Relaxed point defects in InScAgO4Au (P21/m)

Each is one defect in a periodic cell, named by the atoms that it adds and removes. Nearby atoms may have rearranged, and its site needn't be the most stable one. Unless it was free, the lattice is the bulk crystal's, which may come from another functional.

In in place of one Au atom (Ag12Au11In13O48Sc12, charge +1, atomic moments summing to 0.8 μB), loosely relaxed in r2SCAN:
96
Lattice="-11.2567 0 0.0068 -5.6283 9.7817 0.0034 0.0075 0 -12.4334" pbc="T T T"
In -9.839 0.797 -12.412
In -4.209 0.798 -12.37
In -7.055 2.425 -12.415
In -1.412 2.432 -12.422
In -9.837 4.06 -12.416
In -4.201 4.069 -12.415
In -9.837 7.319 -12.414
In -4.206 7.323 -12.407
O -7.958 0.789 -11.367
O -2.319 0.794 -11.366
O -13.579 4.068 -11.358
O -7.957 4.061 -11.365
O -13.576 7.331 -11.365
O -7.957 7.328 -11.369
O -10.79 2.431 -11.32
O -5.166 2.446 -11.325
O -10.796 5.688 -11.323
O -5.172 5.692 -11.326
O -10.807 8.943 -11.323
O -5.177 8.95 -11.326
Ag -7.953 0.786 -9.266
Ag -2.275 0.795 -9.273
Au -10.802 2.44 -9.273
Au -5.178 2.457 -9.283
Ag -13.565 4.084 -9.261
Ag -7.958 4.079 -9.266
Au -10.809 5.698 -9.275
Au -5.183 5.698 -9.279
Ag -13.561 7.344 -9.261
Ag -7.942 7.338 -9.265
Au -10.821 8.947 -9.278
Au -5.187 8.956 -9.278
O -5.181 2.461 -7.257
O -7.955 0.806 -7.175
O -2.314 0.809 -7.191
O -10.807 2.447 -7.242
O -13.581 4.081 -7.174
O -7.958 4.08 -7.18
O -10.811 5.708 -7.241
O -5.187 5.703 -7.246
O -13.577 7.347 -7.168
O -7.957 7.343 -7.172
O -10.823 8.959 -7.247
O -5.19 8.966 -7.244
Sc -4.206 0.812 -6.324
Sc -9.835 0.813 -6.233
Sc -7.066 2.442 -6.235
Sc -1.425 2.447 -6.213
Sc -9.834 4.077 -6.229
Sc -4.2 4.082 -6.239
Sc -12.686 5.712 -6.193
Sc -7.062 5.71 -6.203
Sc -15.46 7.337 -6.241
Sc -9.835 7.335 -6.234
Sc -12.687 8.971 -6.162
Sc -7.055 8.965 -6.181
O -3.308 2.436 -5.253
O -11.708 0.817 -5.169
O -6.076 0.833 -5.158
O -8.931 2.445 -5.235
O -11.71 4.074 -5.168
O -6.084 4.065 -5.169
O -8.938 5.708 -5.234
O -3.31 5.707 -5.242
O -11.704 7.339 -5.163
O -6.083 7.326 -5.17
O -14.573 8.965 -5.23
O -8.95 8.985 -5.24
In -5.528 1.231 -3.153
Ag -9.003 2.45 -3.159
Ag -3.015 2.491 -3.165
Ag -8.95 5.701 -3.158
Ag -3.295 5.727 -3.161
Ag -14.663 8.92 -3.155
Ag -8.948 8.974 -3.162
Au -11.702 0.799 -3.144
Au -6.092 4.031 -3.147
Au -11.708 4.076 -3.143
Au -11.699 7.348 -3.143
Au -6.094 7.293 -3.146
O -6.09 0.816 -1.123
O -0.467 0.803 -1.109
O -8.936 2.427 -1.07
O -3.3 2.427 -1.063
O -11.725 4.062 -1.102
O -6.096 4.053 -1.107
O -8.935 5.689 -1.069
O -3.308 5.694 -1.069
O -11.715 7.322 -1.108
O -6.095 7.31 -1.107
O -14.577 8.949 -1.067
O -8.948 8.962 -1.072
In -12.682 5.697 -0.001
In -7.058 5.692 0.003
In -7.054 8.95 -0.019
In -12.685 8.956 -0.029
